Relaxed point defects in Li6ZnGe3Te2S8 (C2)

Each is one defect in a periodic cell, named by the atoms that it adds and removes. Nearby atoms may have rearranged, and its site needn't be the most stable one. Unless it was free, the lattice is the bulk crystal's, which may come from another functional.

One interstitial Ge atom (Ge10Li18S24Te6Zn3, charge +4), loosely relaxed in r2SCAN+rVV10:
61
Lattice="6.2108 -8.3797 0.0035 6.2108 8.3797 0.0035 -0.3822 0 12.3607" pbc="T T T"
Ge 6.289 8.054 0.042
S 8.139 -4.133 0.604
S 1.865 -1.496 0.566
S 8.163 1.398 0.601
Li 9.227 -2.011 1.161
Li 3.581 -0.005 1.163
Ge 3.631 3.055 1.2
Li 9.787 3.034 1.345
Te 5.743 4.369 1.944
Te 5.659 -7.077 1.977
Te 5.741 -1.455 2.011
Li 7.397 -5.177 2.676
Li 7.853 0.371 2.707
Li 1.891 -2.152 2.802
S 3.262 1.772 3.021
S 3.058 -4.123 3.297
S 9.318 -1.346 3.375
Ge 4.812 -3.015 3.981
Ge 11.09 -0.216 3.974
Ge 5.104 2.766 4.05
S 6.656 1.314 4.492
S 6.592 6.829 4.478
S 6.56 -4.225 4.578
Li 8.516 -2.851 5.032
Li 8.624 2.698 5.026
Li 2.134 -0.109 5.131
S 4.138 -1.429 5.402
S 10.445 1.221 5.541
S 4.236 4.079 5.554
Zn 5.911 -0.152 6.236
Zn 5.929 -5.757 6.271
Zn 6.041 5.42 6.285
S 7.701 -1.475 6.812
S 7.796 4.015 6.837
S 1.534 1.315 6.89
Li 3.402 -2.81 7.3
Li 9.658 -0.132 7.36
Li 3.435 2.704 7.387
S 5.298 -4.185 7.907
S 5.357 1.348 7.936
S 5.41 6.917 7.942
Ge 7.077 -2.948 8.343
Ge 7.18 2.552 8.404
Ge 0.939 -0.176 8.457
S 8.893 -4.008 8.922
S 2.734 -1.293 9.009
S 8.917 1.409 9.031
Li 4.321 -5.387 9.675
Li 4.259 0.29 9.731
Li 4.249 5.909 9.721
Te 6.45 4.242 10.299
Te 6.504 -1.323 10.419
Te 6.421 -7.034 10.472
Li 2.211 3.168 10.819
Li 2.36 -2.533 10.976
Li 8.855 0.285 11.111
S 3.957 -4.228 11.738
S 10.35 -1.496 11.843
S 4.092 1.698 11.958
Ge 5.47 -2.813 12.194
Ge 6.2 2.698 12.318

One interstitial Ge atom (Ge10Li18S24Te6Zn3, charge +2), loosely relaxed in r2SCAN+rVV10:
61
Lattice="6.2108 -8.3797 0.0035 6.2108 8.3797 0.0035 -0.3822 0 12.3607" pbc="T T T"
Ge 6.344 2.465 0.075
Ge 6.206 8.091 0.055
S 8.015 -4.166 0.478
S 1.791 -1.387 0.571
S 8.096 1.329 0.645
Li 3.451 0.267 1.274
Li 9.632 3.088 1.303
Li 9.288 -2.238 1.448
Te 5.584 -6.98 1.929
Te 5.645 -1.393 1.966
Te 5.661 4.175 1.988
Li 7.736 -5.344 2.6
Li 7.777 5.897 2.646
Li 7.724 0.293 2.73
S 3.135 -4.093 3.338
S 3.118 1.457 3.318
S 9.327 -1.234 3.515
Ge 4.909 -2.97 3.937
Ge 11.151 -0.124 3.985
Ge 4.862 2.579 3.974
S 6.683 -4.227 4.438
S 6.696 6.97 4.449
S 6.65 1.368 4.514
Li 2.407 -0.043 5.048
Li 8.597 2.754 5.022
Li 8.571 -2.869 5.07
S 4.286 -1.533 5.535
S 10.529 1.36 5.532
S 4.252 4.073 5.516
Zn 6.056 5.426 6.101
Zn 6.096 -5.683 6.181
Zn 6.04 -0.16 6.212
S 7.822 -1.528 6.922
S 1.637 1.335 6.896
S 7.797 4.09 6.872
Li 9.684 0.012 7.318
Li 3.501 -2.85 7.383
Li 3.506 2.81 7.442
S 5.408 6.968 7.746
S 5.371 1.365 7.908
S 5.462 -4.242 7.954
Ge 0.936 -0.176 8.382
Ge 7.123 2.626 8.41
Ge 7.125 -2.895 8.528
S 2.696 -1.282 9.038
S 8.891 1.508 9.023
S 8.941 -4.021 9.244
Li 4.39 6.094 9.586
Li 4.18 -5.197 9.7
Li 4.293 0.308 9.727
Te 6.148 -7.102 10.354
Te 6.381 -1.328 10.454
Te 6.552 4.201 10.499
Li 2.047 2.679 10.93
Li 8.564 0.325 11.04
Li 2.488 -2.407 11.102
Ge 3.734 4.49 11.729
S 3.995 -4.151 11.792
S 10.124 -1.391 11.831
S 4.067 1.48 11.797
Ge 5.763 -2.997 12.342

One interstitial Ge atom (Ge10Li18S24Te6Zn3, charge +3, atomic moments summing to 0.7 μB), loosely relaxed in r2SCAN+rVV10:
61
Lattice="6.2108 -8.3797 0.0035 6.2108 8.3797 0.0035 -0.3822 0 12.3607" pbc="T T T"
Ge 6.252 8.073 0.019
S 8.004 -4.111 0.558
S 1.837 -1.45 0.557
S 8.161 1.361 0.58
Li 9.248 -2.063 1.166
Li 3.563 0.026 1.182
Ge 3.639 3.068 1.208
Li 9.736 3.045 1.32
Te 5.62 -7.049 1.958
Te 5.698 -1.436 1.992
Te 5.885 4.341 1.996
Li 7.421 -5.21 2.681
Li 7.793 0.339 2.685
Li 1.891 -2.169 2.781
S 3.247 1.724 3.081
S 3.095 -4.111 3.31
S 9.311 -1.329 3.373
Ge 4.851 -2.983 3.965
Ge 11.09 -0.202 3.959
Ge 5.085 2.744 4.044
S 6.66 1.309 4.511
S 6.608 6.863 4.472
S 6.59 -4.214 4.573
Li 8.534 -2.843 5.038
Li 8.618 2.709 5.016
Li 2.187 -0.083 5.103
S 4.157 -1.446 5.436
S 10.45 1.236 5.534
S 4.243 4.084 5.56
Zn 5.926 -0.154 6.242
Zn 5.937 -5.736 6.261
Zn 6.042 5.435 6.266
S 7.711 -1.485 6.83
S 7.798 4.035 6.831
S 1.536 1.317 6.876
Li 3.417 -2.815 7.325
Li 9.653 -0.118 7.352
Li 3.435 2.717 7.386
S 5.313 -4.193 7.919
S 5.359 1.361 7.927
S 5.401 6.927 7.93
Ge 7.077 -2.931 8.393
Ge 0.934 -0.169 8.447
Ge 7.177 2.571 8.399
S 8.888 -4.023 8.948
S 2.728 -1.275 9.014
S 8.927 1.436 9.011
Li 4.294 -5.347 9.708
Li 4.288 0.289 9.736
Li 4.273 5.881 9.719
Te 6.466 4.229 10.314
Te 6.4 -7.01 10.442
Te 6.457 -1.337 10.43
Li 2.23 3.139 10.849
Li 2.377 -2.509 10.997
Li 8.784 0.252 11.059
S 3.92 -4.198 11.75
S 10.317 -1.476 11.814
S 4.111 1.637 11.92
Ge 5.604 -2.961 12.256
Ge 6.17 2.651 12.322

S in place of one Li atom (Ge9Li17S25Te6Zn3, charge +1), loosely relaxed in r2SCAN+rVV10:
60
Lattice="6.2108 -8.3797 0.0035 6.2108 8.3797 0.0035 -0.3822 0 12.3607" pbc="T T T"
Ge 6.272 -3.021 0.067
S 8.341 1.544 0.351
S 8.072 -4.178 0.583
S 1.86 -1.342 0.609
Li 9.713 -2.577 1.161
Li 9.77 3.28 1.322
Li 3.536 0.218 1.36
Te 5.716 -6.826 1.852
Te 5.723 -1.4 2.048
Te 5.688 4.063 2.01
S 8.207 0.947 2.42
Li 7.671 5.918 2.614
Li 7.792 -5.247 2.669
S 9.164 -0.804 2.945
S 3.036 -4.027 3.348
S 3.062 1.447 3.347
Ge 11.131 0.104 3.828
Ge 4.832 -2.944 3.951
Ge 4.823 2.542 4.013
S 6.408 6.93 4.359
S 6.56 -4.274 4.476
S 6.508 1.322 4.73
Li 8.346 -2.796 4.97
Li 2.254 -0.145 4.964
Li 8.471 2.755 4.971
S 4.109 4.156 5.423
S 10.389 1.331 5.51
S 4.159 -1.549 5.573
Zn 5.99 -5.726 6.231
Zn 5.885 5.466 6.202
Zn 5.871 -0.198 6.365
S 1.536 1.232 6.808
S 7.676 4.099 6.837
S 7.729 -1.515 6.892
Li 9.641 -0.072 7.34
Li 3.392 2.757 7.307
Li 3.415 -2.923 7.391
S 5.35 6.954 7.928
S 5.397 -4.244 7.952
S 5.301 1.4 8.004
Ge 0.925 -0.178 8.437
Ge 7.109 2.629 8.429
Ge 7.161 -2.989 8.494
S 2.681 -1.336 9.029
S 8.926 1.529 8.964
S 8.944 -4.124 9.052
Li 4.334 -5.322 9.785
Li 4.32 0.191 9.773
Li 4.394 5.783 9.766
Te 6.479 -6.96 10.407
Te 6.479 -1.383 10.454
Te 6.542 4.185 10.481
Li 8.764 0.112 10.875
Li 2.493 -2.436 11.132
Li 2.474 3.032 11.105
S 4.093 -4.087 11.779
S 10.356 -1.379 11.79
S 4.105 1.334 11.831
Ge 5.921 8.156 12.35
Ge 5.85 2.51 12.35

S in place of one Li atom (Ge9Li17S25Te6Zn3, charge +3), loosely relaxed in r2SCAN+rVV10:
60
Lattice="6.2108 -8.3797 0.0035 6.2108 8.3797 0.0035 -0.3822 0 12.3607" pbc="T T T"
S 8.07 1.625 0.118
Ge 6.211 7.982 0.076
Ge 6.552 -2.912 0.41
S 1.896 -1.347 0.635
S 8.212 -4.205 0.731
Li 9.813 3.267 1.122
Li 3.44 0.313 1.296
Li 9.862 -2.609 1.544
Te 5.582 -6.99 1.902
Te 5.852 4.096 2.011
Te 5.677 -1.27 2.134
Li 7.896 0.356 2.561
Li 7.71 -5.425 2.734
Li 7.864 5.948 2.69
S 3.24 -4.095 3.241
S 9.33 -1.282 3.411
S 3.177 1.432 3.355
Ge 11.1 -0.135 3.947
Ge 4.961 -2.976 4.011
Ge 4.941 2.562 3.956
S 6.74 -4.199 4.516
S 6.7 1.288 4.485
S 6.663 6.984 4.451
Li 8.597 2.75 4.924
Li 2.367 -0.043 5.045
Li 8.622 -2.799 5.109
S 4.231 -1.539 5.544
S 10.46 1.323 5.528
S 4.284 4.055 5.494
Zn 6.054 -5.751 6.136
Zn 6.008 5.482 6.109
Zn 5.995 -0.166 6.162
S 7.768 4.04 6.803
S 1.577 1.295 6.887
S 7.739 -1.469 7.02
Li 3.39 -2.859 7.35
Li 9.682 -0.03 7.34
Li 3.434 2.793 7.358
S 5.314 -4.271 7.834
S 5.326 6.941 7.833
S 5.346 1.301 7.922
Ge 7.073 -3.062 8.414
Ge 0.846 -0.169 8.408
Ge 6.893 2.791 8.399
S 2.609 -1.331 8.999
S 8.844 -4.08 9.123
S 8.767 1.683 9.213
Li 3.909 0.526 9.619
Li 4.518 -5.347 9.742
Li 10.295 -2.289 9.689
Te 6.239 4.414 10.315
Te 6.377 -7.099 10.487
Te 5.843 -1.655 10.463
S 8.16 0.507 10.793
Li 2.243 -2.402 11.061
Li 2.252 3.032 11.096
S 4.459 -3.587 11.376
S 3.945 1.44 11.77
S 10.375 -1.684 11.966
Ge 5.633 2.714 12.184

S in place of one Li atom (Ge9Li17S25Te6Zn3, charge -1), loosely relaxed in r2SCAN+rVV10:
60
Lattice="6.2108 -8.3797 0.0035 6.2108 8.3797 0.0035 -0.3822 0 12.3607" pbc="T T T"
Ge 0.442 -0.069 0.141
S 7.909 1.487 0.461
S 7.877 -4.207 0.553
S 2.22 -1.188 0.714
Li 9.364 -2.359 1.137
Li 9.56 3.062 1.168
Li 3.732 0.467 1.362
Te 5.596 -6.897 1.949
Te 5.726 -1.372 1.965
Te 5.479 4.279 1.97
Li 7.77 0.435 2.562
Li 7.693 5.872 2.575
Li 7.689 -5.267 2.66
S 3.125 -4.095 3.256
S 9.312 -1.226 3.299
S 3.112 1.554 3.367
Ge 4.876 -2.934 3.886
Ge 11.103 -0.127 3.903
Ge 4.901 2.688 3.933
S 6.641 6.979 4.449
S 6.622 -4.193 4.498
S 6.636 1.373 4.457
Li 8.559 -2.785 4.98
Li 2.347 -0.019 4.986
Li 8.556 2.787 4.987
S 4.206 -1.513 5.487
S 10.434 1.304 5.501
S 4.236 4.14 5.522
Zn 5.965 -5.684 6.202
Zn 5.959 -0.104 6.17
Zn 6 5.511 6.199
S 7.707 -1.491 6.833
S 1.533 1.314 6.833
S 7.753 4.113 6.821
Li 3.421 2.778 7.327
Li 3.416 -2.83 7.369
Li 9.588 -0.005 7.371
S 5.322 -4.227 7.937
S 5.328 1.394 7.856
S 5.351 7.015 7.901
Ge 0.908 -0.117 8.445
Ge 7.13 2.631 8.425
Ge 7.068 -2.909 8.459
S 8.866 -4.043 8.965
S 2.686 -1.244 9.028
S 8.808 1.45 9.059
Li 10.339 -2.353 9.738
Li 4.273 0.366 9.746
Li 4.207 -5.388 9.763
Te 6.355 4.267 10.301
Te 6.448 -6.894 10.424
Te 6.352 -1.305 10.407
Li 2.397 3.228 11.044
Li 2.333 -2.453 11.081
S 9.25 -1.16 11.462
S 3.938 -4.103 11.738
S 3.97 1.584 11.754
S 4.92 6.622 12.093
Ge 5.754 -3.018 12.297
Ge 5.793 2.671 12.33

S in place of one Li atom (Ge9Li17S25Te6Zn3, charge -3), loosely relaxed in r2SCAN+rVV10:
60
Lattice="6.2108 -8.3797 0.0035 6.2108 8.3797 0.0035 -0.3822 0 12.3607" pbc="T T T"
Ge 12.28 -0.176 0.047
Ge 6.02 2.55 0.015
S 7.897 -4.023 0.566
S 1.667 -1.287 0.659
S 7.74 1.442 0.691
Li 9.358 3.224 0.927
Li 3.338 0.322 1.274
Li 9.37 -2.207 1.379
Te 5.217 -6.762 1.573
Te 5.572 -1.252 1.908
Te 5.368 4.266 1.892
Li 7.427 -5.406 2.483
Li 7.655 5.713 2.644
S 3.244 -4.165 3.144
S 8.672 -0.944 3.224
S 2.968 1.533 3.316
S 10.613 -1.466 3.726
Ge 4.926 -2.92 3.801
Ge 4.771 2.653 3.907
Ge 12.039 0.302 4.179
S 6.541 1.367 4.258
S 6.68 -4.174 4.412
S 7.213 6.545 4.737
Li 8.568 2.666 4.826
Li 8.592 -2.688 4.853
Li 2.47 -0.06 5.042
S 4.379 -1.508 5.467
S 10.441 1.462 5.636
S 4.171 4.024 5.584
Zn 6.127 -0.074 6.036
Zn 5.947 -5.558 6.193
Zn 6.025 5.327 6.187
S 7.859 -1.45 6.841
S 1.561 1.368 6.841
S 7.785 3.901 6.892
Li 3.355 -2.823 7.21
Li 9.73 0.057 7.368
Li 3.471 2.731 7.451
S 5.377 6.946 7.845
S 5.385 -4.071 7.919
S 5.414 1.29 7.878
Ge 0.899 -0.123 8.37
Ge 7.152 -2.825 8.453
Ge 7.165 2.538 8.516
S 2.658 -1.302 8.954
S 8.876 -4.033 9.075
S 8.914 1.426 9.222
Li 4.332 -5.284 9.699
Li 4.295 0.24 9.709
Li 4.323 5.907 9.699
Te 6.379 -7.002 10.375
Te 6.462 -1.255 10.44
Te 6.354 4.18 10.404
Li 2.214 -2.312 11.077
Li 2.236 3.153 11.105
Li 8.612 0.354 11.35
S 3.898 -3.912 11.573
S 3.833 1.467 11.689
S 10.197 -1.428 11.774
Ge 5.708 -2.918 12.34

S in place of one Li atom (Ge9Li17S25Te6Zn3, charge +2, atomic moments summing to 0.6 μB), loosely relaxed in r2SCAN+rVV10:
60
Lattice="6.2108 -8.3797 0.0035 6.2108 8.3797 0.0035 -0.3822 0 12.3607" pbc="T T T"
Ge 6.234 -3.054 0.125
Ge 6.243 8.022 0.056
S 8.015 1.744 0.27
S 8.037 -4.154 0.602
S 1.913 -1.32 0.62
Li 3.463 0.329 1.311
Li 9.782 3.218 1.339
Li 9.658 -2.563 1.403
Te 5.57 -7.023 1.93
Te 5.639 -1.351 1.977
Te 5.702 4.194 2.011
Li 7.808 0.274 2.525
Li 7.691 -5.349 2.628
Li 7.831 5.92 2.643
S 3.134 1.493 3.336
S 3.179 -4.064 3.376
S 9.326 -1.297 3.377
Ge 11.113 -0.175 3.941
Ge 4.919 2.588 3.932
Ge 4.956 -2.934 3.975
S 6.7 1.322 4.414
S 6.706 -4.215 4.484
S 6.67 6.941 4.451
Li 2.384 -0.049 5.007
Li 8.604 2.709 4.977
Li 8.623 -2.844 5.052
S 4.289 -1.483 5.534
S 10.476 1.284 5.536
S 4.303 4.052 5.513
Zn 6.054 -5.745 6.147
Zn 6.07 -0.129 6.134
Zn 6.049 5.447 6.135
S 7.815 4.027 6.845
S 7.81 -1.472 6.914
S 1.585 1.268 6.869
Li 3.451 -2.826 7.339
Li 9.723 -0.045 7.376
Li 3.434 2.765 7.351
S 5.356 -4.241 7.85
S 5.378 1.333 7.889
S 5.39 6.924 7.857
Ge 7.117 -2.997 8.391
Ge 0.914 -0.18 8.436
Ge 6.919 2.802 8.448
S 2.67 -1.343 9.034
S 8.866 -4.082 9.068
S 8.808 1.736 9.3
Li 4.098 0.416 9.649
Li 10.287 -2.302 9.652
Li 4.521 -5.222 9.817
Te 6.225 4.429 10.337
Te 6.374 -7.073 10.449
Te 6.113 -1.482 10.359
S 8.306 0.656 10.99
Li 2.375 -2.495 11.115
Li 2.263 3.059 11.07
S 4.06 -4.111 11.796
S 3.949 1.447 11.753
S 10.434 -1.687 11.911
Ge 5.58 2.774 12.227

S in place of one Li atom (Ge9Li17S25Te6Zn3, charge +4, atomic moments summing to 0.6 μB), loosely relaxed in r2SCAN+rVV10:
60
Lattice="6.2108 -8.3797 0.0035 6.2108 8.3797 0.0035 -0.3822 0 12.3607" pbc="T T T"
S 8.019 1.665 0.15
Ge 6.335 7.995 0.08
Ge 6.568 -2.873 0.409
S 8.213 -4.183 0.717
S 1.965 -1.395 0.658
Li 9.806 3.318 1.108
Li 3.479 0.315 1.306
Li 9.888 -2.629 1.534
Te 5.523 -7.037 1.86
Te 5.697 -1.255 2.13
Te 5.891 4.101 2.059
Li 7.912 0.383 2.576
Li 7.683 -5.416 2.703
Li 1.72 -2.413 2.743
S 3.273 -4.114 3.246
S 3.147 1.441 3.338
S 9.324 -1.298 3.388
Ge 4.98 -2.986 4.022
Ge 11.096 -0.17 3.961
Ge 4.905 2.547 3.966
S 6.741 -4.228 4.522
S 6.679 1.291 4.483
S 6.663 6.973 4.461
Li 8.597 2.732 4.92
Li 2.38 -0.048 5.044
Li 8.609 -2.805 5.104
S 10.458 1.296 5.526
S 4.273 4.051 5.491
S 4.239 -1.553 5.551
Zn 6.044 -5.767 6.138
Zn 6.006 5.456 6.096
Zn 6 -0.176 6.163
S 7.761 4.033 6.806
S 1.562 1.269 6.882
S 7.744 -1.469 7.017
Li 3.408 -2.88 7.348
Li 9.699 -0.051 7.345
Li 3.39 2.796 7.338
S 5.316 -4.294 7.841
S 5.296 1.315 7.9
S 5.37 6.878 7.877
Ge 7.064 -3.064 8.397
Ge 0.887 -0.198 8.406
Ge 6.818 2.814 8.366
S 2.662 -1.333 8.987
S 8.828 -4.091 9.121
S 8.703 1.748 9.239
Li 10.16 -2.223 9.626
Li 3.898 0.555 9.615
Li 4.507 -5.346 9.757
Te 6.21 4.468 10.368
Te 6.372 -7.101 10.468
Te 5.847 -1.644 10.455
S 8.098 0.576 10.804
Li 2.299 -2.368 11.047
Li 2.232 3.046 11.096
S 4.467 -3.574 11.38
S 3.925 1.455 11.767
S 10.531 -1.788 11.904
Ge 5.584 2.736 12.234

S in place of one Li atom (Ge9Li17S25Te6Zn3, charge -2, atomic moments summing to 0.6 μB), loosely relaxed in r2SCAN+rVV10:
60
Lattice="6.2108 -8.3797 0.0035 6.2108 8.3797 0.0035 -0.3822 0 12.3607" pbc="T T T"
Ge 6.112 2.532 0.009
S 7.928 -4.04 0.511
S 1.704 -1.299 0.59
S 7.811 1.399 0.695
Li 9.45 3.109 1.138
Li 9.395 -2.265 1.278
Li 3.325 0.353 1.254
Te 5.461 -6.814 1.727
Te 5.509 -1.288 1.908
Te 5.42 4.254 1.862
Li 7.595 -5.279 2.504
Li 7.628 5.813 2.61
S 8.466 -1.116 3.102
S 3.12 -4.107 3.249
S 3.004 1.561 3.315
S 10.4 -1.559 3.662
Ge 4.873 -2.925 3.836
Ge 4.817 2.669 3.908
Ge 11.728 0.173 4.172
S 6.551 1.345 4.257
S 6.611 -4.218 4.419
S 7.091 6.818 4.662
Li 8.509 -2.747 4.882
Li 8.526 2.653 4.856
Li 2.56 0.012 5.071
S 4.347 -1.52 5.512
S 4.219 4.056 5.567
S 10.415 1.414 5.671
Zn 6.105 -0.071 6.049
Zn 5.955 -5.59 6.213
Zn 6.055 5.406 6.157
S 7.832 -1.461 6.84
S 1.559 1.379 6.834
S 7.799 3.973 6.842
Li 3.412 -2.836 7.293
Li 9.694 -0.001 7.416
Li 3.473 2.763 7.424
S 5.392 -4.113 7.94
S 5.409 1.333 7.856
S 5.398 6.954 7.854
Ge 0.919 -0.115 8.377
Ge 7.148 -2.84 8.463
Ge 7.143 2.603 8.473
S 2.683 -1.274 8.97
S 8.905 -4.012 9.053
S 8.891 1.475 9.159
Li 4.318 -5.285 9.727
Li 4.304 0.286 9.698
Li 4.342 5.918 9.717
Te 6.412 -6.955 10.365
Te 6.418 -1.274 10.434
Te 6.383 4.207 10.403
Li 2.284 -2.393 11.06
Li 2.319 3.15 11.073
Li 8.558 0.367 11.256
S 3.909 -4.035 11.686
S 3.905 1.469 11.708
S 10.193 -1.334 11.751
Ge 5.713 -2.955 12.342
Ge 5.743 8.209 12.352

S in place of one Zn atom (Ge9Li18S25Te6Zn2, charge +2), loosely relaxed in r2SCAN+rVV10:
60
Lattice="6.2108 -8.3797 0.0035 6.2108 8.3797 0.0035 -0.3822 0 12.3607" pbc="T T T"
Ge 6.221 -3.016 0.008
Ge 6.212 2.551 0.007
S 8.008 -4.152 0.549
S 1.829 -1.355 0.545
S 8.003 1.432 0.594
Li 9.59 -2.478 1.262
Li 3.399 0.332 1.279
Li 9.607 3.106 1.26
Te 5.632 -6.963 1.917
Te 5.575 4.213 1.925
Te 5.66 -1.35 1.981
Li 7.729 5.777 2.541
Li 7.767 -5.32 2.575
Li 7.755 0.354 2.652
S 3.129 -4.127 3.342
S 3.141 1.505 3.349
S 9.353 -1.256 3.378
Ge 11.261 -0.302 3.746
Ge 4.829 -2.895 3.91
Ge 4.924 2.645 3.906
S 6.661 -4.114 4.343
S 6.738 6.864 4.448
S 6.673 1.379 4.49
Li 2.419 -0.101 4.897
Li 8.609 -2.814 5.06
Li 8.524 2.822 5.057
S 4.248 -1.49 5.534
S 10.595 1.174 5.477
S 4.257 4.097 5.479
S 5.924 -5.977 6.155
Zn 6.012 -0.098 6.202
Zn 6.023 5.406 6.184
S 1.352 1.284 6.78
S 7.774 -1.472 6.856
S 7.786 4.105 6.907
Li 3.475 2.836 7.331
Li 3.435 -2.809 7.357
Li 9.589 -0.085 7.481
S 5.355 1.395 7.899
S 5.299 6.907 7.883
S 5.363 -4.011 8.13
Ge 7.195 -2.845 8.521
Ge 7.115 2.649 8.476
Ge 0.746 -0.211 8.561
S 2.673 -1.135 8.897
S 8.92 -4.077 9.033
S 8.911 1.527 9.03
Li 4.262 -5.271 9.817
Li 4.332 0.348 9.758
Li 4.338 5.806 9.802
Te 6.411 -6.909 10.445
Te 6.47 4.223 10.45
Te 6.455 -1.288 10.479
Li 2.463 -2.413 11.015
Li 8.694 0.374 11.116
Li 2.463 3.119 11.085
S 4.008 -4.077 11.823
S 10.249 -1.334 11.793
S 4.029 1.438 11.803
Ge 5.853 8.118 12.351

S in place of one Zn atom (Ge9Li18S25Te6Zn2, charge +1, atomic moments summing to 0.6 μB), loosely relaxed in r2SCAN+rVV10:
60
Lattice="6.2108 -8.3797 0.0035 6.2108 8.3797 0.0035 -0.3822 0 12.3607" pbc="T T T"
Ge 6.209 -2.992 0.003
Ge 6.221 2.564 0.012
Ge 6.222 8.141 0.005
S 7.972 -4.164 0.566
S 1.821 -1.322 0.572
S 8.024 1.482 0.625
Li 9.587 -2.518 1.209
Li 3.368 0.403 1.232
Li 9.638 3.143 1.286
Te 5.549 -1.287 1.894
Te 5.581 4.248 1.914
Te 5.624 -6.948 1.951
Li 7.759 5.762 2.544
Li 7.68 0.292 2.619
Li 7.721 -5.217 2.66
S 9.306 -1.321 3.284
S 3.121 1.557 3.316
S 3.178 -4.098 3.368
Ge 11.191 -0.344 3.727
Ge 4.886 -2.83 3.898
Ge 4.916 2.668 3.897
S 6.688 -3.977 4.383
S 6.695 6.826 4.408
S 6.673 1.408 4.472
Li 2.379 -0.106 4.811
Li 8.601 -2.754 5.074
Li 8.594 2.794 5.052
S 4.236 -1.408 5.501
S 10.544 0.976 5.521
S 4.246 4.101 5.487
S 5.929 -6.256 6.187
Zn 6.009 -0.06 6.196
Zn 6.023 5.405 6.186
S 1.388 1.071 6.809
S 7.791 -1.401 6.881
S 7.8 4.101 6.884
Li 3.451 -2.766 7.315
Li 3.424 2.813 7.317
Li 9.642 -0.123 7.578
S 5.357 1.424 7.906
S 5.372 -3.97 8.018
S 5.343 6.833 7.957
Ge 7.161 -2.818 8.499
Ge 7.127 2.671 8.474
Ge 0.821 -0.29 8.612
S 8.886 -4.072 9.009
S 2.725 -1.243 9.021
S 8.924 1.561 9.054
Li 4.317 -5.21 9.725
Li 4.38 0.305 9.765
Li 4.311 5.772 9.828
Te 6.42 -6.929 10.433
Te 6.513 -1.268 10.505
Te 6.474 4.246 10.462
Li 2.46 -2.464 11.097
Li 8.694 0.419 11.147
Li 2.427 3.144 11.072
S 4.04 -4.118 11.793
S 10.237 -1.309 11.786
S 4.031 1.487 11.761

S in place of one Ge atom (Ge8Li18S25Te6Zn3, charge +2), loosely relaxed in r2SCAN+rVV10:
60
Lattice="6.2108 -8.3797 0.0035 6.2108 8.3797 0.0035 -0.3822 0 12.3607" pbc="T T T"
S 7.821 -3.936 0.449
S 8.084 1.561 0.54
S 1.792 -1.391 0.609
Li 9.734 3.237 1.171
Li 9.605 -2.406 1.267
Li 3.349 0.322 1.293
Te 5.525 -7.015 1.919
Te 5.55 4.202 1.943
Li 7.463 -5.166 2.523
Te 5.78 -0.819 2.462
Li 8.268 0.523 2.63
Li 7.664 5.878 2.639
S 3.261 -3.89 3.18
S 2.827 1.587 3.253
S 9.402 -1.368 3.398
Ge 4.646 2.628 3.808
Ge 11.173 -0.213 3.945
Ge 4.917 -2.767 4.073
S 6.283 0.92 4.181
S 6.625 -4.137 4.476
S 6.711 6.924 4.507
Li 8.844 2.915 4.886
Li 2.343 -0.002 5.018
Li 8.638 -2.922 5.052
S 10.487 1.288 5.469
S 4.283 3.932 5.569
S 4.11 -1.538 5.737
Zn 6.037 -5.709 6.163
Zn 6.033 5.409 6.172
Zn 5.943 -0.298 6.326
S 7.817 -1.525 6.843
S 7.762 3.931 6.75
S 1.569 1.292 6.878
Li 9.692 -0.03 7.338
Li 3.369 -2.994 7.461
Li 3.481 2.661 7.47
S 5.356 6.916 7.847
S 5.403 -4.239 7.889
S 5.518 1.225 8.015
Ge 7.157 -2.98 8.406
Ge 0.892 -0.199 8.407
Ge 7.239 2.593 8.474
S 2.647 -1.351 9.014
S 8.921 -4.065 9.082
S 9.017 1.483 9.068
Li 4.462 -5.356 9.723
Li 4.371 5.856 9.714
Li 4.054 0.356 9.779
Te 6.333 -1.308 10.29
Te 6.487 -7.017 10.433
Te 6.486 4.195 10.395
Li 2.388 -2.439 11.094
Li 8.651 0.276 11.108
Li 2.381 3.123 11.102
S 4.221 -3.991 11.678
S 10.257 -1.404 11.759
S 4.008 1.481 11.835
S 5.796 -2.835 12.284
Ge 5.834 2.581 12.349
Ge 5.829 8.097 12.358

S in place of one Ge atom (Ge8Li18S25Te6Zn3, charge +1, atomic moments summing to 0.6 μB), loosely relaxed in r2SCAN+rVV10:
60
Lattice="6.2108 -8.3797 0.0035 6.2108 8.3797 0.0035 -0.3822 0 12.3607" pbc="T T T"
Ge 6.215 8.123 0.003
S 6.165 -2.938 0.122
S 8.039 1.487 0.53
S 1.802 -1.352 0.618
S 7.791 -4.062 0.658
Li 9.604 -2.435 1.238
Li 3.416 0.317 1.254
Li 9.62 3.107 1.338
Te 5.545 -7.005 1.939
Te 5.534 4.213 1.909
Te 5.667 -1.318 2.133
Li 7.925 0.352 2.569
Li 7.651 5.858 2.627
Li 7.567 -5.341 2.68
S 3.101 -4.039 3.332
S 9.353 -1.335 3.327
S 3.038 1.519 3.293
Ge 11.112 -0.185 3.937
Ge 4.829 2.634 3.876
Ge 4.857 -2.941 4.034
S 6.53 1.245 4.338
S 6.605 -4.227 4.513
S 6.664 6.949 4.473
Li 8.534 2.698 4.937
Li 8.596 -2.897 4.958
Li 2.349 -0.027 5.001
S 10.435 1.281 5.495
S 4.262 4.047 5.51
S 4.213 -1.492 5.602
Zn 5.985 -5.747 6.222
Zn 6.026 -0.14 6.206
Zn 6.037 5.439 6.171
S 7.829 -1.508 6.739
S 7.802 4.052 6.797
S 1.568 1.286 6.867
Li 3.446 -2.88 7.405
Li 9.68 -0.044 7.361
Li 3.467 2.734 7.379
S 5.421 -4.203 7.918
S 5.446 1.384 7.892
S 5.389 6.945 7.879
Ge 7.182 -2.899 8.383
Ge 0.921 -0.166 8.443
Ge 7.208 2.655 8.442
S 8.927 -4.063 9.024
S 2.702 -1.291 9.036
S 9.007 1.555 9.028
Li 4.27 0.328 9.716
Li 4.375 5.845 9.721
Li 4.414 -5.253 9.793
Te 6.519 -1.186 10.184
Te 6.457 -6.978 10.443
Te 6.521 4.237 10.415
Li 2.437 -2.395 11.12
Li 8.7 0.329 11.068
Li 2.364 3.154 11.085
S 10.259 -1.371 11.756
S 4.011 1.487 11.766
S 4.142 -4.03 11.946
Ge 5.831 2.573 12.332
